Relaxed structures from a DFT study of an ordered alloy with C on 1 of 8 N sites in AlN (P63mc); wurtzite structure, neutral Al8N7C cell of symmetry Cm, in tension along [0001]

They can include metastable forms, forms that only their symmetry keeps from distorting, and reference structures, such as a clean host or a free molecule. Many lattices were held, and may come from another functional.

The crystal with its guest (Al8N7C, net moment 1 μB), relaxed in r2SCAN with its tensile strain held at 1% and its other strains free:
{"group": "Cm", "cell": {"a": 10.762, "b": 6.302, "c": 5.039, "beta": 91.35}, "sites": [["Al", "2a", 0.1644, 0.5, 0.5117], ["Al", "2a", 0.165, 0, 0.4993], ["Al", "2a", 0.334, 0, 0.9961], ["Al", "2a", 0.3412, 0.5, 0.9808], ["Al", "4b", 0.0858, 0.2507, 0.0026], ["Al", "4b", 0.4163, 0.2395, 0.4932], ["C", "2a", 0.3332, 0.5, 0.378], ["N", "2a", 0.1659, 0, 0.8798], ["N", "2a", 0.168, 0.5, 0.8902], ["N", "2a", 0.3309, 0, 0.3735], ["N", "4b", 0.0831, 0.2513, 0.3813], ["N", "4b", 0.4191, 0.2452, 0.8726]]}

The crystal with its guest (Al8N7C, net moment 1 μB), relaxed in r2SCAN with its tensile strain held at 2.5% and its other strains free:
{"group": "Cm", "cell": {"a": 10.706, "b": 6.289, "c": 5.114, "beta": 91.2}, "sites": [["Al", "2a", 0.1598, 0.5, 0.0179], ["Al", "2a", 0.1667, 0, 0.0018], ["Al", "2a", 0.3359, 0, 0.499], ["Al", "2a", 0.336, 0.5, 0.4862], ["Al", "4b", 0.085, 0.2391, 0.5034], ["Al", "4b", 0.4152, 0.2509, 0.9965], ["C", "2a", 0.1662, 0.5, 0.6275], ["N", "2a", 0.17, 0, 0.6272], ["N", "2a", 0.3332, 0.5, 0.113], ["N", "2a", 0.335, 0, 0.1214], ["N", "4b", 0.0818, 0.2447, 0.1286], ["N", "4b", 0.4174, 0.2515, 0.6202]]}

The crystal with its guest (Al8N7C, net moment 1 μB), relaxed in r2SCAN with its tensile strain held at 5% and its other strains free:
{"group": "Cm", "cell": {"a": 10.732, "b": 6.192, "c": 5.239, "beta": 90.02}, "sites": [["Al", "2a", 0.1631, 0, 0.4924], ["Al", "2a", 0.1667, 0.5, 0.4965], ["Al", "2a", 0.3331, 0, 0.015], ["Al", "2a", 0.3333, 0.5, 0.9971], ["Al", "4b", 0.0831, 0.2498, 0.9971], ["Al", "4b", 0.4184, 0.255, 0.492], ["C", "2a", 0.3332, 0, 0.6363], ["N", "2a", 0.1638, 0, 0.1266], ["N", "2a", 0.1665, 0.5, 0.123], ["N", "2a", 0.3328, 0.5, 0.6245], ["N", "4b", 0.0835, 0.2509, 0.6245], ["N", "4b", 0.4179, 0.254, 0.1263]]}

The crystal with its guest (Al8N7C, net moment 1 μB), relaxed in r2SCAN with its tensile strain held at 3.75% and its other strains free:
{"group": "Cm", "cell": {"a": 10.749, "b": 6.206, "c": 5.177, "beta": 90.0}, "sites": [["Al", "2a", 0.163, 0, 0.4932], ["Al", "2a", 0.1666, 0.5, 0.4971], ["Al", "2a", 0.3332, 0, 0.0163], ["Al", "2a", 0.3333, 0.5, 0.9978], ["Al", "4b", 0.0832, 0.2499, 0.9978], ["Al", "4b", 0.4183, 0.2553, 0.4932], ["C", "2a", 0.3333, 0, 0.6349], ["N", "2a", 0.1637, 0, 0.1255], ["N", "2a", 0.1666, 0.5, 0.1223], ["N", "2a", 0.3327, 0.5, 0.6238], ["N", "4b", 0.0835, 0.2508, 0.6238], ["N", "4b", 0.418, 0.2542, 0.1254]]}

The crystal with its guest (Al8N7C, net moment 1 μB), relaxed in r2SCAN with its tensile strain held at 3.43% and its other strains free:
{"group": "Cm", "cell": {"a": 10.756, "b": 6.208, "c": 5.161, "beta": 90.04}, "sites": [["Al", "2a", 0.1629, 0, 0.4938], ["Al", "2a", 0.1666, 0.5, 0.4972], ["Al", "2a", 0.333, 0, 0.0167], ["Al", "2a", 0.3334, 0.5, 0.9978], ["Al", "4b", 0.0831, 0.2499, 0.9981], ["Al", "4b", 0.4184, 0.2552, 0.4934], ["C", "2a", 0.3331, 0, 0.6346], ["N", "2a", 0.1636, 0, 0.1255], ["N", "2a", 0.1667, 0.5, 0.122], ["N", "2a", 0.3327, 0.5, 0.6233], ["N", "4b", 0.0836, 0.2509, 0.6237], ["N", "4b", 0.4179, 0.2542, 0.1251]]}

The crystal with its guest (Al8N7C, net moment 1 μB), relaxed in r2SCAN with its tensile strain held at 3.12% and its other strains free:
{"group": "Cm", "cell": {"a": 10.685, "b": 6.282, "c": 5.145, "beta": 91.04}, "sites": [["Al", "2a", 0.1604, 0.5, 0.0174], ["Al", "2a", 0.1666, 0, 0.0007], ["Al", "2a", 0.3357, 0, 0.4983], ["Al", "2a", 0.336, 0.5, 0.486], ["Al", "4b", 0.0851, 0.2392, 0.5014], ["Al", "4b", 0.4154, 0.2509, 0.9964], ["C", "2a", 0.1655, 0.5, 0.63], ["N", "2a", 0.1698, 0, 0.6271], ["N", "2a", 0.3336, 0.5, 0.1151], ["N", "2a", 0.335, 0, 0.1218], ["N", "4b", 0.082, 0.2446, 0.1287], ["N", "4b", 0.4172, 0.2514, 0.6209]]}

The crystal with its guest (Al8N7C, net moment 1 μB), relaxed in PBEsol with its tensile strain held at 1% and its other strains free:
{"group": "P3m1", "cell": {"a": 6.237, "c": 5.115}, "sites": [["Al", "1a", 0, 0, 0.9822], ["Al", "1b", "1/3", "2/3", 0.5021], ["Al", "3d", 0, 0.5, 0.0013], ["Al", "3d", 0.3403, 0.1702, 0.505], ["C", "1a", 0, 0, 0.3672], ["N", "1b", "1/3", "2/3", 0.8787], ["N", "3d", 0.0014, 0.5007, 0.3772], ["N", "3d", 0.3392, 0.1696, 0.876]]}

The crystal with its guest (Al8N7C, net moment 1 μB), relaxed in PBEsol with its tensile strain held at 2.5% and its other strains free:
{"group": "P3m1", "cell": {"a": 6.218, "c": 5.191}, "sites": [["Al", "1b", "1/3", "2/3", 0.0161], ["Al", "1c", "2/3", "1/3", 0.4967], ["Al", "3d", 0.1632, 0.3265, 0.4931], ["Al", "3d", 0.3332, 0.1666, 0.9975], ["C", "1b", "1/3", "2/3", 0.6352], ["N", "1c", "2/3", "1/3", 0.1225], ["N", "3d", 0.1638, 0.3276, 0.1256], ["N", "3d", 0.3346, 0.1673, 0.6241]]}

The crystal with its guest (Al8N7C, net moment 0.9 μB), relaxed in PBEsol with its tensile strain held at 5% and its other strains free:
{"group": "P3m1", "cell": {"a": 6.194, "c": 5.318}, "sites": [["Al", "1a", 0, 0, 0.5048], ["Al", "1c", "2/3", "1/3", 0.9862], ["Al", "3d", 0.0064, 0.5032, 0.5088], ["Al", "3d", 0.1668, 0.3336, 0.004], ["C", "1c", "2/3", "1/3", 0.3619], ["N", "1a", 0, 0, 0.8763], ["N", "3d", 0.0054, 0.5027, 0.8724], ["N", "3d", 0.1661, 0.3321, 0.3745]]}

The crystal with its guest (Al8N7C, net moment 0.9 μB), relaxed in PBEsol with its tensile strain held at 7.5% and its other strains free:
{"group": "P3m1", "cell": {"a": 6.176, "c": 5.445}, "sites": [["Al", "1a", 0, 0, 0.0118], ["Al", "1b", "1/3", "2/3", 0.4948], ["Al", "3d", 0.3393, 0.1697, 0.4896], ["Al", "3d", 0.5001, 0.0003, 0.9956], ["C", "1a", 0, 0, 0.6396], ["N", "1b", "1/3", "2/3", 0.1243], ["N", "3d", 0.0009, 0.5004, 0.6263], ["N", "3d", 0.3383, 0.1691, 0.1285]]}

The crystal with its guest (Al8N7C, net moment 0.9 μB), relaxed in PBEsol with its tensile strain held at 10% and its other strains free:
{"group": "Cm", "cell": {"a": 10.673, "b": 6.161, "c": 5.571, "beta": 90.0}, "sites": [["Al", "2a", 0.1645, 0.5, 0.5115], ["Al", "2a", 0.1674, 0, 0.5046], ["Al", "2a", 0.334, 0.5, 0.9894], ["Al", "2a", 0.3343, 0, 0.0042], ["Al", "4b", 0.0839, 0.2503, 0.0043], ["Al", "4b", 0.4188, 0.2456, 0.5112], ["C", "2a", 0.334, 0.5, 0.3584], ["N", "2a", 0.1651, 0.5, 0.8708], ["N", "2a", 0.1674, 0, 0.8759], ["N", "2a", 0.3336, 0, 0.3739], ["N", "4b", 0.0842, 0.2495, 0.374], ["N", "4b", 0.4185, 0.2465, 0.8705]]}

The crystal with its guest (Al8N7C, net moment 0.9 μB), relaxed in PBEsol with its tensile strain held at 12.5% and its other strains free:
{"group": "P3m1", "cell": {"a": 6.153, "c": 5.698}, "sites": [["Al", "1a", 0, 0, 0.9905], ["Al", "1b", "1/3", "2/3", 0.5024], ["Al", "3d", 0.3388, 0.1694, 0.5116], ["Al", "3d", 0.5003, 0.0006, 0.0024], ["C", "1a", 0, 0, 0.3571], ["N", "1b", "1/3", "2/3", 0.8778], ["N", "3d", 0.0004, 0.5002, 0.3756], ["N", "3d", 0.3374, 0.1687, 0.8708]]}

The crystal with its guest (Al8N7C, net moment 0.9 μB), relaxed in PBEsol with its tensile strain held at 17.5% and its other strains free:
{"group": "Cm", "cell": {"a": 10.677, "b": 6.157, "c": 5.951, "beta": 90.01}, "sites": [["Al", "2a", 0.1651, 0.5, 0.5101], ["Al", "2a", 0.1674, 0, 0.4858], ["Al", "2a", 0.3341, 0.5, 0.9939], ["Al", "2a", 0.3347, 0, 0.9898], ["Al", "4b", 0.0836, 0.251, 0.99], ["Al", "4b", 0.4186, 0.2464, 0.5095], ["C", "2a", 0.334, 0.5, 0.3568], ["N", "2a", 0.1666, 0.5, 0.8739], ["N", "2a", 0.1674, 0, 0.8914], ["N", "2a", 0.3348, 0, 0.387], ["N", "4b", 0.0836, 0.2512, 0.3871], ["N", "4b", 0.4178, 0.2487, 0.8733]]}

The crystal with its guest (Al8N7C, net moment 0.9 μB), relaxed in PBEsol with its tensile strain held at 15% and its other strains free:
{"group": "Cm", "cell": {"a": 10.654, "b": 6.151, "c": 5.824, "beta": 90.0}, "sites": [["Al", "2a", 0.164, 0, 0.4887], ["Al", "2a", 0.1666, 0.5, 0.5052], ["Al", "2a", 0.3332, 0, 0.008], ["Al", "2a", 0.3337, 0.5, 0.0018], ["Al", "4b", 0.083, 0.2493, 0.0017], ["Al", "4b", 0.4179, 0.2539, 0.4886], ["C", "2a", 0.3332, 0, 0.6433], ["N", "2a", 0.1649, 0, 0.1285], ["N", "2a", 0.1666, 0.5, 0.1159], ["N", "2a", 0.3335, 0.5, 0.6207], ["N", "4b", 0.0831, 0.2495, 0.6206], ["N", "4b", 0.4174, 0.2523, 0.1287]]}

The crystal with its guest (Al8N7C, net moment 1 μB), relaxed in RPBE with its tensile strain held at 1% and its other strains free:
{"group": "P3m1", "cell": {"a": 6.303, "c": 5.178}, "sites": [["Al", "1a", 0, 0, 0.502], ["Al", "1c", "2/3", "1/3", 0.9833], ["Al", "3d", 0.0068, 0.5034, 0.5053], ["Al", "3d", 0.1667, 0.3334, 0.0011], ["C", "1c", "2/3", "1/3", 0.367], ["N", "1a", 0, 0, 0.8786], ["N", "3d", 0.0057, 0.5029, 0.8758], ["N", "3d", 0.166, 0.332, 0.377]]}

The crystal with its guest (Al8N7C, net moment 1 μB), relaxed in RPBE with its tensile strain held at 2.5% and its other strains free:
{"group": "P3m1", "cell": {"a": 6.286, "c": 5.255}, "sites": [["Al", "1b", "1/3", "2/3", 0.0152], ["Al", "1c", "2/3", "1/3", 0.4969], ["Al", "3d", 0.1634, 0.3267, 0.4932], ["Al", "3d", 0.3331, 0.1666, 0.9979], ["C", "1b", "1/3", "2/3", 0.6352], ["N", "1c", "2/3", "1/3", 0.1222], ["N", "3d", 0.1639, 0.3278, 0.1255], ["N", "3d", 0.3346, 0.1673, 0.624]]}

The crystal with its guest (Al8N7C, net moment 1 μB), relaxed in RPBE with its tensile strain held at 5% and its other strains free:
{"group": "P3m1", "cell": {"a": 6.263, "c": 5.384}, "sites": [["Al", "1a", 0, 0, 0.9869], ["Al", "1b", "1/3", "2/3", 0.504], ["Al", "3d", 0.3395, 0.1698, 0.5088], ["Al", "3d", 0.5002, 0.0003, 0.0033], ["C", "1a", 0, 0, 0.3621], ["N", "1b", "1/3", "2/3", 0.8766], ["N", "3d", 0.0011, 0.5006, 0.3749], ["N", "3d", 0.3385, 0.1693, 0.8728]]}

The crystal with its guest (Al8N7C, net moment 1 μB), relaxed in RPBE with its tensile strain held at 7.5% and its other strains free:
{"group": "Cm", "cell": {"a": 10.82, "b": 6.249, "c": 5.512, "beta": 90.0}, "sites": [["Al", "2a", 0.1635, 0, 0.4901], ["Al", "2a", 0.1665, 0.5, 0.4962], ["Al", "2a", 0.3332, 0, 0.011], ["Al", "2a", 0.3334, 0.5, 0.9968], ["Al", "4b", 0.0832, 0.2497, 0.9969], ["Al", "4b", 0.418, 0.2545, 0.4898], ["C", "2a", 0.3332, 0, 0.6393], ["N", "2a", 0.1642, 0, 0.1283], ["N", "2a", 0.1665, 0.5, 0.1236], ["N", "2a", 0.3328, 0.5, 0.6255], ["N", "4b", 0.0834, 0.2507, 0.6256], ["N", "4b", 0.4177, 0.2535, 0.1279]]}

The crystal with its guest (Al8N7C, net moment 1 μB), relaxed in RPBE with its tensile strain held at 10% and its other strains free:
{"group": "Cm", "cell": {"a": 10.805, "b": 6.237, "c": 5.64, "beta": 90.0}, "sites": [["Al", "2a", 0.1646, 0.5, 0.5102], ["Al", "2a", 0.1674, 0, 0.5025], ["Al", "2a", 0.334, 0.5, 0.9899], ["Al", "2a", 0.3343, 0, 0.0018], ["Al", "4b", 0.0838, 0.2504, 0.002], ["Al", "4b", 0.4188, 0.2457, 0.51], ["C", "2a", 0.334, 0.5, 0.3592], ["N", "2a", 0.1653, 0.5, 0.872], ["N", "2a", 0.1674, 0, 0.8781], ["N", "2a", 0.3337, 0, 0.3758], ["N", "4b", 0.0842, 0.2495, 0.3759], ["N", "4b", 0.4184, 0.2468, 0.8717]]}

The crystal with its guest (Al8N7C, net moment 1 μB), relaxed in RPBE with its tensile strain held at 12.5% and its other strains free:
{"group": "P3m1", "cell": {"a": 6.23, "c": 5.768}, "sites": [["Al", "1a", 0, 0, 0.9915], ["Al", "1b", "1/3", "2/3", 0.499], ["Al", "3d", 0.3388, 0.1694, 0.5101], ["Al", "3d", 0.5003, 0.0007, 0.9993], ["C", "1a", 0, 0, 0.3582], ["N", "1b", "1/3", "2/3", 0.8804], ["N", "3d", 0.0002, 0.5001, 0.3782], ["N", "3d", 0.3369, 0.1684, 0.8723]]}

The crystal with its guest (Al8N7C, net moment 1 μB), relaxed in RPBE with its tensile strain held at 15% and its other strains free:
{"group": "Cm", "cell": {"a": 10.796, "b": 6.232, "c": 5.896, "beta": 90.0}, "sites": [["Al", "2a", 0.1648, 0.5, 0.5091], ["Al", "2a", 0.1674, 0, 0.4908], ["Al", "2a", 0.334, 0.5, 0.9934], ["Al", "2a", 0.3346, 0, 0.9925], ["Al", "4b", 0.0838, 0.2508, 0.9927], ["Al", "4b", 0.4186, 0.2461, 0.509], ["C", "2a", 0.334, 0.5, 0.3579], ["N", "2a", 0.1662, 0.5, 0.874], ["N", "2a", 0.1673, 0, 0.8873], ["N", "2a", 0.3343, 0, 0.384], ["N", "4b", 0.0839, 0.2505, 0.3842], ["N", "4b", 0.418, 0.2482, 0.8739]]}

The crystal with its guest (Al8N7C, net moment 1 μB), relaxed in RPBE with its tensile strain held at 16.25% and its other strains free:
{"group": "Cm", "cell": {"a": 10.807, "b": 6.237, "c": 5.96, "beta": 90.0}, "sites": [["Al", "2a", 0.165, 0.5, 0.509], ["Al", "2a", 0.1674, 0, 0.4828], ["Al", "2a", 0.334, 0.5, 0.995], ["Al", "2a", 0.3347, 0, 0.9867], ["Al", "4b", 0.0837, 0.251, 0.9873], ["Al", "4b", 0.4185, 0.2463, 0.5088], ["C", "2a", 0.334, 0.5, 0.3578], ["N", "2a", 0.1667, 0.5, 0.8748], ["N", "2a", 0.1673, 0, 0.8938], ["N", "2a", 0.3348, 0, 0.3888], ["N", "4b", 0.0836, 0.2511, 0.3894], ["N", "4b", 0.4178, 0.249, 0.8745]]}

The crystal with its guest (Al8N7C, net moment 1 μB), relaxed in RPBE with its tensile strain held at 15.62% and its other strains free:
{"group": "Cm", "cell": {"a": 10.798, "b": 6.236, "c": 5.928, "beta": 90.0}, "sites": [["Al", "2a", 0.164, 0, 0.4912], ["Al", "2a", 0.1665, 0.5, 0.5127], ["Al", "2a", 0.3332, 0, 0.0059], ["Al", "2a", 0.3338, 0.5, 0.0095], ["Al", "4b", 0.0829, 0.2491, 0.0099], ["Al", "4b", 0.4178, 0.2537, 0.4911], ["C", "2a", 0.3332, 0, 0.6422], ["N", "2a", 0.1656, 0, 0.1259], ["N", "2a", 0.1666, 0.5, 0.1097], ["N", "2a", 0.3337, 0.5, 0.6131], ["N", "4b", 0.083, 0.2493, 0.6136], ["N", "4b", 0.417, 0.2515, 0.1258]]}

The crystal with its guest (Al8N7C, net moment 1 μB), relaxed in RPBE with its tensile strain held at 14.18% and its other strains free:
{"group": "Cm", "cell": {"a": 10.792, "b": 6.232, "c": 5.854, "beta": 90.0}, "sites": [["Al", "2a", 0.1639, 0, 0.4902], ["Al", "2a", 0.1665, 0.5, 0.5082], ["Al", "2a", 0.3332, 0, 0.0072], ["Al", "2a", 0.3337, 0.5, 0.0048], ["Al", "4b", 0.083, 0.2493, 0.0047], ["Al", "4b", 0.4179, 0.2539, 0.4901], ["C", "2a", 0.3332, 0, 0.6421], ["N", "2a", 0.1651, 0, 0.1268], ["N", "2a", 0.1666, 0.5, 0.1137], ["N", "2a", 0.3335, 0.5, 0.6183], ["N", "4b", 0.0831, 0.2496, 0.6182], ["N", "4b", 0.4173, 0.252, 0.127]]}
